Relaxed structures from a DFT study of BuOH adsorbed on amorphous Al2O3 with 7.2 OH per nm²

They can include metastable forms and reference structures, such as a clean host or a free molecule. Learned potentials proposed many of the starting structures, and made any amorphous part.

A slab (Al36C4H24O62), relaxed in r2SCAN+rVV10 with the first 52 atoms held:
126
Lattice="10.3634 0 0 -0.0736 10.699 0 0 0 33" pbc="T T F"
H 0.559 4.656 5
H 9.607 0.713 5.199
H 5.632 10.403 5.731
O 0.467 5.129 5.829
O 9.748 10.666 5.761
H 9.216 6.821 6.071
O 5.081 10.394 6.52
H 5.85 3.325 6.611
H 1.074 0.032 6.696
O 8.667 6.339 6.703
O 9.895 2.857 6.856
O 7.309 9.059 6.923
O 7.394 1.112 7.008
O 5.21 2.731 7.013
O 2.407 3.369 7.13
Al 9.449 4.684 7.081
Al 1.776 5.05 7.104
O 2.843 6.349 7.106
Al 8.641 10.293 7.097
O 1.708 0.529 7.281
Al 1.059 2.227 7.485
Al 5.694 1.061 7.626
O 7.882 4.029 7.639
O 9.609 8.793 7.656
Al 5.698 9.097 7.78
Al 8.473 2.212 7.85
Al 8.071 7.673 7.858
O 3.776 9.044 8.201
Al 3.864 3.176 8.336
O 0.419 4.942 8.326
O 9.387 0.712 8.424
Al 3.141 7.388 8.432
O 4.031 1.361 8.509
O 6.329 7.542 8.528
Al 2.936 10.63 8.5
O 5.972 10.427 8.972
Al 6.879 4.149 9.114
O 0.801 2.328 9.245
O 5.134 4.168 9.174
Al 10.305 8.272 9.16
O 1.593 7.613 9.329
O 9.011 7.104 9.36
O 7.605 2.534 9.503
O 2.728 4.054 9.619
Al 0.226 0.58 9.739
O 4.096 6.629 9.674
Al 0.954 4.024 9.782
O 1.936 10.629 9.955
O 7.274 5.504 10.122
Al 5.875 6.843 10.183
O 9.971 9.604 10.252
Al 4.009 4.947 10.604
Al 5.897 10.125 10.645
Al 8.885 5.94 10.72
O 10.043 4.543 10.952
Al 8.033 1.819 11.083
Al 1.993 7.264 11.077
O 9.755 1.322 11.217
O 6.372 8.446 11.196
O 4.394 10.536 11.504
O 6.894 0.569 11.575
O 2.476 5.646 11.564
O 5.234 5.97 11.616
O 4.534 3.549 11.746
O 0.269 7.422 11.657
Al 2.557 10.39 11.683
Al 10.094 9.124 11.896
O 2.748 8.528 12.051
O 7.69 3.128 12.195
O 2.314 1.424 12.329
O 8.599 5.936 12.54
O 0.889 10.216 12.529
Al 0.412 1.196 12.716
Al 3.509 2.586 12.818
Al 6.039 3.335 12.754
Al 9.598 4.353 12.812
Al 7.063 8.473 12.877
Al 5.343 0.226 13.048
O 8.81 8.636 12.958
Al 2.26 5.348 13.304
Al 5.148 6.125 13.319
O 0.275 2.905 13.359
Al 9.963 7.01 13.427
O 5.09 1.912 13.499
O 0.538 5.479 13.526
H 1.209 3.253 13.648
O 2.635 3.732 13.785
O 6.484 7.141 13.847
O 6.614 9.974 13.777
O 9.433 0.894 13.947
O 6.034 4.689 13.894
O 3.504 6.55 13.871
Al 2.859 8.315 13.916
O 3.884 9.977 13.913
O 1.01 8.016 14.147
Al 7.599 5.623 14.331
O 8.655 4.135 14.392
Al 8.047 10.631 14.623
Al 9.181 2.499 14.86
H 3.89 10.022 14.886
O 8.939 6.824 14.952
H 0.914 8.189 15.092
O 7.608 1.543 15.324
H 8.668 7.713 15.281
O 2.994 8.561 15.695
H 6.833 1.807 15.82
O 8.464 9.421 15.804
H 5.285 3.602 15.94
H 2.763 4.069 16.14
H 3.257 7.816 16.234
O 10.064 2.482 16.341
O 7.118 5.628 16.263
H 4.497 5.884 16.375
H 0.403 3.115 16.487
H 9.082 9.685 16.488
H 7.896 6.088 16.605
C 5.404 4.027 16.94
H 7.566 3.722 16.965
C 6.822 4.504 17.144
C 2.937 4.581 17.089
C 4.36 5.121 17.148
H 2.203 5.386 17.179
H 5.239 3.219 17.663
H 2.753 3.87 17.899
H 4.539 5.617 18.109
H 6.95 4.874 18.165

A slab (Al36C4H24O62), relaxed in r2SCAN+rVV10 with the first 52 atoms held:
126
Lattice="10.3634 0 0 -0.0736 10.699 0 0 0 33" pbc="T T F"
H 0.559 4.656 5
H 9.607 0.713 5.199
H 5.632 10.403 5.731
O 0.467 5.129 5.829
O 9.748 10.666 5.761
H 9.216 6.821 6.071
O 5.081 10.394 6.52
H 5.85 3.325 6.611
H 1.074 0.032 6.696
O 8.667 6.339 6.703
O 9.895 2.857 6.856
O 7.309 9.059 6.923
O 7.394 1.112 7.008
O 5.21 2.731 7.013
O 2.407 3.369 7.13
Al 9.449 4.684 7.081
Al 1.776 5.05 7.104
O 2.843 6.349 7.106
Al 8.641 10.293 7.097
O 1.708 0.529 7.281
Al 1.059 2.227 7.485
Al 5.694 1.061 7.626
O 7.882 4.029 7.639
O 9.609 8.793 7.656
Al 5.698 9.097 7.78
Al 8.473 2.212 7.85
Al 8.071 7.673 7.858
O 3.776 9.044 8.201
Al 3.864 3.176 8.336
O 0.419 4.942 8.326
O 9.387 0.712 8.424
Al 3.141 7.388 8.432
O 4.031 1.361 8.509
O 6.329 7.542 8.528
Al 2.936 10.63 8.5
O 5.972 10.427 8.972
Al 6.879 4.149 9.114
O 0.801 2.328 9.245
O 5.134 4.168 9.174
Al 10.305 8.272 9.16
O 1.593 7.613 9.329
O 9.011 7.104 9.36
O 7.605 2.534 9.503
O 2.728 4.054 9.619
Al 0.226 0.58 9.739
O 4.096 6.629 9.674
Al 0.954 4.024 9.782
O 1.936 10.629 9.955
O 7.274 5.504 10.122
Al 5.875 6.843 10.183
O 9.971 9.604 10.252
Al 4.009 4.947 10.604
Al 5.897 10.125 10.645
Al 8.885 5.94 10.72
O 10.043 4.543 10.951
Al 8.034 1.819 11.083
Al 1.993 7.264 11.077
O 9.755 1.322 11.217
O 6.372 8.446 11.196
O 4.394 10.537 11.503
O 6.894 0.569 11.575
O 2.476 5.646 11.564
O 5.234 5.97 11.616
O 4.535 3.549 11.745
O 0.269 7.422 11.657
Al 2.557 10.39 11.683
Al 10.095 9.124 11.897
O 2.748 8.528 12.051
O 7.691 3.128 12.195
O 2.314 1.424 12.329
O 8.599 5.935 12.54
O 0.89 10.216 12.529
Al 0.412 1.196 12.715
Al 3.51 2.586 12.817
Al 6.04 3.335 12.754
Al 9.596 4.353 12.812
Al 7.064 8.473 12.878
Al 5.345 0.227 13.047
O 8.811 8.636 12.958
Al 2.26 5.347 13.304
Al 5.149 6.126 13.32
O 0.275 2.905 13.358
Al 9.963 7.01 13.427
O 5.091 1.912 13.498
O 0.538 5.478 13.525
H 1.209 3.254 13.647
O 2.635 3.732 13.784
O 6.484 7.142 13.847
O 6.616 9.975 13.778
O 9.434 0.894 13.946
O 6.035 4.689 13.893
O 3.503 6.55 13.871
Al 2.86 8.316 13.916
O 3.886 9.978 13.912
O 1.01 8.017 14.146
Al 7.599 5.622 14.332
O 8.655 4.134 14.393
Al 8.049 10.632 14.624
Al 9.185 2.499 14.86
H 3.894 10.024 14.885
O 8.939 6.824 14.951
H 0.912 8.194 15.09
O 7.614 1.542 15.331
H 8.67 7.714 15.28
O 2.998 8.563 15.694
H 6.842 1.803 15.833
O 8.468 9.42 15.805
H 5.356 3.541 15.932
H 2.802 3.895 16.157
H 3.248 7.814 16.234
O 10.071 2.483 16.339
O 7.104 5.63 16.262
H 4.46 5.774 16.389
H 0.416 3.11 16.481
H 9.085 9.687 16.489
H 7.86 6.122 16.61
C 5.458 3.958 16.938
H 7.631 3.745 16.97
C 2.968 4.397 17.112
C 6.854 4.495 17.145
C 4.366 5.002 17.159
H 2.2 5.167 17.226
H 5.33 3.136 17.653
H 2.829 3.666 17.913
H 4.532 5.5 18.122
H 6.962 4.872 18.165

A slab (Al36C4H24O62), relaxed in r2SCAN+rVV10 with the first 52 atoms held:
126
Lattice="10.3634 0 0 -0.0736 10.699 0 0 0 33" pbc="T T F"
H 0.559 4.656 5
H 9.607 0.713 5.199
H 5.632 10.403 5.731
O 0.467 5.129 5.829
O 9.748 10.666 5.761
H 9.216 6.821 6.071
O 5.081 10.394 6.52
H 5.85 3.325 6.611
H 1.074 0.032 6.696
O 8.667 6.339 6.703
O 9.895 2.857 6.856
O 7.309 9.059 6.923
O 7.394 1.112 7.008
O 5.21 2.731 7.013
O 2.407 3.369 7.13
Al 9.449 4.684 7.081
Al 1.776 5.05 7.104
O 2.843 6.349 7.106
Al 8.641 10.293 7.097
O 1.708 0.529 7.281
Al 1.059 2.227 7.485
Al 5.694 1.061 7.626
O 7.882 4.029 7.639
O 9.609 8.793 7.656
Al 5.698 9.097 7.78
Al 8.473 2.212 7.85
Al 8.071 7.673 7.858
O 3.776 9.044 8.201
Al 3.864 3.176 8.336
O 0.419 4.942 8.326
O 9.387 0.712 8.424
Al 3.141 7.388 8.432
O 4.031 1.361 8.509
O 6.329 7.542 8.528
Al 2.936 10.63 8.5
O 5.972 10.427 8.972
Al 6.879 4.149 9.114
O 0.801 2.328 9.245
O 5.134 4.168 9.174
Al 10.305 8.272 9.16
O 1.593 7.613 9.329
O 9.011 7.104 9.36
O 7.605 2.534 9.503
O 2.728 4.054 9.619
Al 0.226 0.58 9.739
O 4.096 6.629 9.674
Al 0.954 4.024 9.782
O 1.936 10.629 9.955
O 7.274 5.504 10.122
Al 5.875 6.843 10.183
O 9.971 9.604 10.252
Al 4.009 4.947 10.604
Al 5.896 10.116 10.641
Al 8.886 5.943 10.721
O 10.047 4.546 10.952
Al 8.023 1.819 11.086
Al 1.988 7.263 11.076
O 9.749 1.327 11.211
O 6.375 8.444 11.202
O 4.395 10.534 11.493
O 6.888 0.558 11.583
O 2.483 5.649 11.57
O 5.234 5.975 11.618
O 0.261 7.415 11.645
Al 2.561 10.399 11.682
O 4.523 3.559 11.754
Al 10.102 9.12 11.898
O 2.738 8.533 12.049
O 7.662 3.125 12.188
O 2.317 1.432 12.326
O 8.6 5.935 12.539
O 0.888 10.226 12.528
Al 0.41 1.207 12.704
Al 3.506 2.592 12.831
Al 6.026 3.342 12.764
Al 9.621 4.362 12.81
Al 7.067 8.477 12.884
Al 5.365 0.237 13.027
O 8.815 8.633 12.963
O 0.295 2.914 13.345
Al 2.269 5.352 13.311
Al 5.143 6.138 13.319
Al 9.949 7.009 13.428
O 5.088 1.912 13.494
O 0.549 5.494 13.525
H 1.226 3.257 13.648
O 2.644 3.741 13.809
O 6.624 9.98 13.792
O 9.421 0.913 13.923
O 6.019 4.697 13.906
O 3.498 6.574 13.883
O 6.482 7.146 13.857
Al 2.84 8.34 13.913
O 3.896 9.985 13.891
O 0.979 8.036 14.129
Al 7.601 5.605 14.335
O 8.668 4.126 14.368
Al 8.06 10.643 14.627
Al 9.193 2.504 14.865
H 3.869 10.102 14.856
O 8.936 6.79 14.957
H 0.779 8.446 14.978
H 8.667 7.662 15.315
O 7.64 1.543 15.366
O 2.958 8.663 15.674
O 8.531 9.437 15.798
H 6.946 1.789 15.976
H 5.13 7.322 16.133
O 7.13 5.45 16.241
O 10.131 2.462 16.309
H 5.195 4.869 16.338
H 2.786 7.943 16.279
H 0.49 3.079 16.421
H 9.078 9.743 16.525
H 7.819 5.884 16.758
C 5.862 5.48 16.946
H 5.635 9.624 16.901
C 5.341 6.889 17.113
H 7.256 7.841 17.395
H 4.379 6.82 17.636
H 6.019 4.986 17.909
C 6.274 7.816 17.881
C 5.745 9.244 17.919
H 4.763 9.292 18.394
H 6.423 9.906 18.46
H 6.424 7.437 18.9

A slab (Al36C4H24O62), relaxed in r2SCAN+rVV10 with the first 52 atoms held:
126
Lattice="10.3634 0 0 -0.0736 10.699 0 0 0 33" pbc="T T F"
H 0.559 4.656 5
H 9.607 0.713 5.199
H 5.632 10.403 5.731
O 0.467 5.129 5.829
O 9.748 10.666 5.761
H 9.216 6.821 6.071
O 5.081 10.394 6.52
H 5.85 3.325 6.611
H 1.074 0.032 6.696
O 8.667 6.339 6.703
O 9.895 2.857 6.856
O 7.309 9.059 6.923
O 7.394 1.112 7.008
O 5.21 2.731 7.013
O 2.407 3.369 7.13
Al 9.449 4.684 7.081
Al 1.776 5.05 7.104
O 2.843 6.349 7.106
Al 8.641 10.293 7.097
O 1.708 0.529 7.281
Al 1.059 2.227 7.485
Al 5.694 1.061 7.626
O 7.882 4.029 7.639
O 9.609 8.793 7.656
Al 5.698 9.097 7.78
Al 8.473 2.212 7.85
Al 8.071 7.673 7.858
O 3.776 9.044 8.201
Al 3.864 3.176 8.336
O 0.419 4.942 8.326
O 9.387 0.712 8.424
Al 3.141 7.388 8.432
O 4.031 1.361 8.509
O 6.329 7.542 8.528
Al 2.936 10.63 8.5
O 5.972 10.427 8.972
Al 6.879 4.149 9.114
O 0.801 2.328 9.245
O 5.134 4.168 9.174
Al 10.305 8.272 9.16
O 1.593 7.613 9.329
O 9.011 7.104 9.36
O 7.605 2.534 9.503
O 2.728 4.054 9.619
Al 0.226 0.58 9.739
O 4.096 6.629 9.674
Al 0.954 4.024 9.782
O 1.936 10.629 9.955
O 7.274 5.504 10.122
Al 5.875 6.843 10.183
O 9.971 9.604 10.252
Al 4.009 4.947 10.604
Al 5.896 10.122 10.644
Al 8.886 5.94 10.722
O 10.044 4.542 10.954
Al 8.029 1.818 11.084
Al 1.991 7.264 11.077
O 9.754 1.329 11.21
O 6.375 8.447 11.198
O 4.396 10.536 11.504
O 6.894 0.563 11.578
O 2.473 5.644 11.561
O 5.233 5.972 11.616
O 4.525 3.555 11.749
O 0.265 7.418 11.656
Al 2.559 10.394 11.682
Al 10.099 9.122 11.898
O 2.741 8.534 12.049
O 7.678 3.125 12.191
O 2.315 1.428 12.326
O 8.6 5.93 12.544
O 0.888 10.222 12.529
Al 0.413 1.203 12.703
Al 3.508 2.588 12.825
Al 6.032 3.337 12.754
Al 9.606 4.35 12.815
Al 7.066 8.478 12.88
Al 5.359 0.231 13.045
O 8.816 8.635 12.966
Al 2.262 5.348 13.301
Al 5.147 6.133 13.319
O 0.287 2.906 13.363
Al 9.958 7.009 13.433
O 5.089 1.913 13.492
O 0.541 5.481 13.529
H 1.224 3.255 13.654
O 2.637 3.735 13.799
O 6.485 7.145 13.845
O 6.631 9.981 13.788
O 9.416 0.906 13.916
O 6.03 4.693 13.889
O 3.496 6.562 13.859
Al 2.857 8.324 13.916
O 3.903 9.972 13.91
O 1.001 8.022 14.142
Al 7.604 5.619 14.323
O 8.655 4.117 14.385
Al 8.074 10.618 14.631
Al 9.197 2.491 14.867
H 3.917 10.031 14.882
O 8.936 6.799 14.959
H 0.865 8.292 15.058
H 8.666 7.675 15.312
O 7.653 1.51 15.404
O 2.998 8.593 15.688
O 8.514 9.413 15.812
H 3.983 4.449 15.963
H 6.286 3.674 16.057
H 7.177 1.626 16.225
O 7.059 5.545 16.219
O 10.098 2.479 16.34
H 4.476 6.1 16.266
H 3.029 7.831 16.266
H 0.46 3.093 16.449
H 9.129 9.685 16.496
H 7.787 5.912 16.733
C 4.151 5.18 16.761
H 2.056 5.747 16.81
C 6.524 4.356 16.873
H 7.317 3.927 17.489
C 2.844 5.429 17.5
C 5.276 4.686 17.661
H 2.494 4.522 17.999
H 4.967 3.771 18.181
H 2.954 6.203 18.266
H 5.506 5.425 18.438

A slab (Al36C4H24O62), relaxed in r2SCAN+rVV10 with the first 52 atoms held:
126
Lattice="10.3634 0 0 -0.0736 10.699 0 0 0 33" pbc="T T F"
H 0.559 4.656 5
H 9.607 0.713 5.199
H 5.632 10.403 5.731
O 0.467 5.129 5.829
O 9.748 10.666 5.761
H 9.216 6.821 6.071
O 5.081 10.394 6.52
H 5.85 3.325 6.611
H 1.074 0.032 6.696
O 8.667 6.339 6.703
O 9.895 2.857 6.856
O 7.309 9.059 6.923
O 7.394 1.112 7.008
O 5.21 2.731 7.013
O 2.407 3.369 7.13
Al 9.449 4.684 7.081
Al 1.776 5.05 7.104
O 2.843 6.349 7.106
Al 8.641 10.293 7.097
O 1.708 0.529 7.281
Al 1.059 2.227 7.485
Al 5.694 1.061 7.626
O 7.882 4.029 7.639
O 9.609 8.793 7.656
Al 5.698 9.097 7.78
Al 8.473 2.212 7.85
Al 8.071 7.673 7.858
O 3.776 9.044 8.201
Al 3.864 3.176 8.336
O 0.419 4.942 8.326
O 9.387 0.712 8.424
Al 3.141 7.388 8.432
O 4.031 1.361 8.509
O 6.329 7.542 8.528
Al 2.936 10.63 8.5
O 5.972 10.427 8.972
Al 6.879 4.149 9.114
O 0.801 2.328 9.245
O 5.134 4.168 9.174
Al 10.305 8.272 9.16
O 1.593 7.613 9.329
O 9.011 7.104 9.36
O 7.605 2.534 9.503
O 2.728 4.054 9.619
Al 0.226 0.58 9.739
O 4.096 6.629 9.674
Al 0.954 4.024 9.782
O 1.936 10.629 9.955
O 7.274 5.504 10.122
Al 5.875 6.843 10.183
O 9.971 9.604 10.252
Al 4.009 4.947 10.604
Al 5.903 10.123 10.642
Al 8.889 5.931 10.699
O 10.055 4.55 10.956
Al 8.02 1.816 11.085
Al 1.986 7.272 11.084
O 9.747 1.332 11.207
O 6.373 8.44 11.184
O 4.395 10.527 11.481
O 6.92 0.539 11.568
O 2.467 5.649 11.562
O 5.233 5.969 11.62
O 0.267 7.436 11.684
Al 2.556 10.395 11.713
O 4.512 3.569 11.76
Al 10.08 9.136 11.9
O 2.737 8.525 12.07
O 7.633 3.122 12.179
O 2.291 1.442 12.306
O 8.611 5.931 12.512
O 0.87 10.227 12.544
Al 0.387 1.207 12.709
Al 3.481 2.595 12.813
Al 6.008 3.324 12.772
Al 9.667 4.361 12.813
Al 7.047 8.495 12.864
O 8.799 8.637 12.974
Al 5.281 0.217 13.052
O 0.294 2.914 13.339
Al 2.261 5.357 13.302
Al 5.122 6.129 13.324
O 5.054 1.906 13.481
O 0.544 5.515 13.543
Al 9.962 7.046 13.468
H 1.226 3.247 13.659
O 2.629 3.746 13.795
O 6.482 7.135 13.806
O 6.553 9.968 13.772
O 9.368 0.921 13.914
O 6.043 4.704 13.911
O 3.486 6.565 13.869
Al 2.852 8.352 13.944
O 3.709 10.078 13.857
Al 7.636 5.626 14.091
O 0.993 8.055 14.212
O 8.645 4.134 14.349
Al 8 10.637 14.62
H 3.657 10.482 14.767
Al 9.118 2.495 14.866
O 8.851 6.742 14.942
H 0.807 8.354 15.11
O 7.564 1.532 15.347
H 8.56 7.59 15.34
O 3.12 8.474 15.725
O 8.471 9.401 15.752
H 6.852 1.734 15.957
H 2.653 2.43 16.011
H 5.048 2.665 16.007
H 3.782 4.812 16.053
H 3.148 7.635 16.187
O 10.103 2.449 16.276
O 4.105 0.128 16.358
H 3.816 9.859 16.398
H 0.217 3.232 16.544
H 8.755 9.666 16.627
H 5.355 4.995 16.835
C 4.527 2.98 16.917
C 4.385 4.497 16.907
C 3.172 2.279 16.963
H 2.24 0.367 17.243
C 3.245 0.803 17.283
H 2.544 2.743 17.733
H 5.134 2.666 17.775
H 3.895 4.847 17.82
H 3.64 0.66 18.298
